Relaxed surfaces of BaLi2Te2 (P-3m1)

Miller indices refer to the conventional cell with roughly a = 4.8 Å, c = 8.1 Å. A slab's termination, or an adsorbate's site, needn't be the most stable one. Unless it was free, the lattice is the bulk crystal's, which may come from another functional.

A (01-11) slab (4 Ba, 8 Li and 8 Te atoms), relaxed in r2SCAN:
20
Lattice="4.784 0 0 -2.392 8.9802 0 0 0 28.9302" pbc="T T F"
Li 2.392 5.098 8.409
Te 0 6.458 8.706
Ba 2.392 8.949 8.964
Te 2.392 2.482 9.206
Li 0 3.92 10.03
Li 0 6.912 11.541
Te 2.392 8.362 12.355
Ba 2.392 1.914 12.627
Te 0 4.444 12.881
Li 2.392 5.877 13.675
Li 2.392 8.838 15.255
Te 2.392 1.291 16.049
Ba 0 3.82 16.303
Te 2.392 6.353 16.576
Li 0 7.803 17.389
Li 2.392 1.814 18.9
Te 0 3.252 19.724
Ba 2.392 5.766 19.966
Te 0 8.256 20.224
Li 0 0.637 20.521

A (0001) slab (2 Ba, 4 Li and 4 Te atoms), relaxed in r2SCAN:
10
Lattice="4.784 0 0 -2.392 4.1431 0 0 0 29.8328" pbc="T T F"
Li 0 2.762 8.115
Te 2.392 1.381 8.766
Ba 0 0 10.937
Te 0 2.762 13.063
Li 2.392 1.381 13.964
Li 0 2.762 15.869
Te 2.392 1.381 16.77
Ba 0 0 18.896
Te 0 2.762 21.067
Li 2.392 1.381 21.718

A (01-12) slab (5 Ba, 10 Li and 10 Te atoms), relaxed in r2SCAN:
25
Lattice="4.784 0 0 0 11.4952 0 0 0 28.4418" pbc="T T F"
Te 2.392 2.45 7.977
Li 0 3.853 8.362
Ba 0 0.02 8.47
Te 2.392 9.06 9.046
Li 0 7.749 9.211
Te 0 5.478 10.742
Li 2.392 7.093 11.08
Ba 2.392 2.975 11.366
Li 2.392 10.388 11.585
Te 0 0.509 11.914
Te 2.392 8.439 13.631
Li 0 10.071 13.94
Ba 0 5.973 14.221
Li 0 1.875 14.501
Te 2.392 3.507 14.811
Te 0 11.437 16.528
Li 2.392 1.558 16.857
Ba 2.392 8.971 17.076
Li 2.392 4.853 17.362
Te 0 6.468 17.7
Li 0 4.197 19.23
Te 2.392 2.886 19.396
Ba 0 0.431 19.971
Li 0 8.093 20.08
Te 2.392 9.496 20.465

A (01-13) slab (6 Ba, 12 Li and 12 Te atoms), relaxed in r2SCAN:
30
Lattice="4.784 0 0 -2.392 14.7636 0 0 0 29.1045" pbc="T T F"
Te 2.392 2.34 8.003
Li 0 3.831 8.126
Ba 0 0.056 8.944
Te 0 12.497 9.978
Te 0 5.834 10.167
Li 2.392 7.273 10.307
Li 2.392 11.262 10.402
Ba 2.392 3.485 11.228
Te 0 1.162 12.242
Li 0 14.289 12.219
Te 2.392 9.29 12.333
Li 0 10.962 12.351
Ba 0 6.965 13.453
Li 0 3.013 14.508
Te 2.392 4.688 14.512
Te 0 12.752 14.592
Li 2.392 14.427 14.597
Ba 2.392 10.474 15.652
Li 2.392 6.478 16.754
Te 0 8.15 16.772
Te 0 1.514 16.863
Li 2.392 3.151 16.885
Ba 0 13.955 17.877
Li 0 6.178 18.703
Li 0 10.167 18.798
Te 2.392 11.606 18.937
Te 2.392 4.943 19.127
Ba 0 2.62 20.161
Li 2.392 13.609 20.979
Te 2.392 0.336 21.101
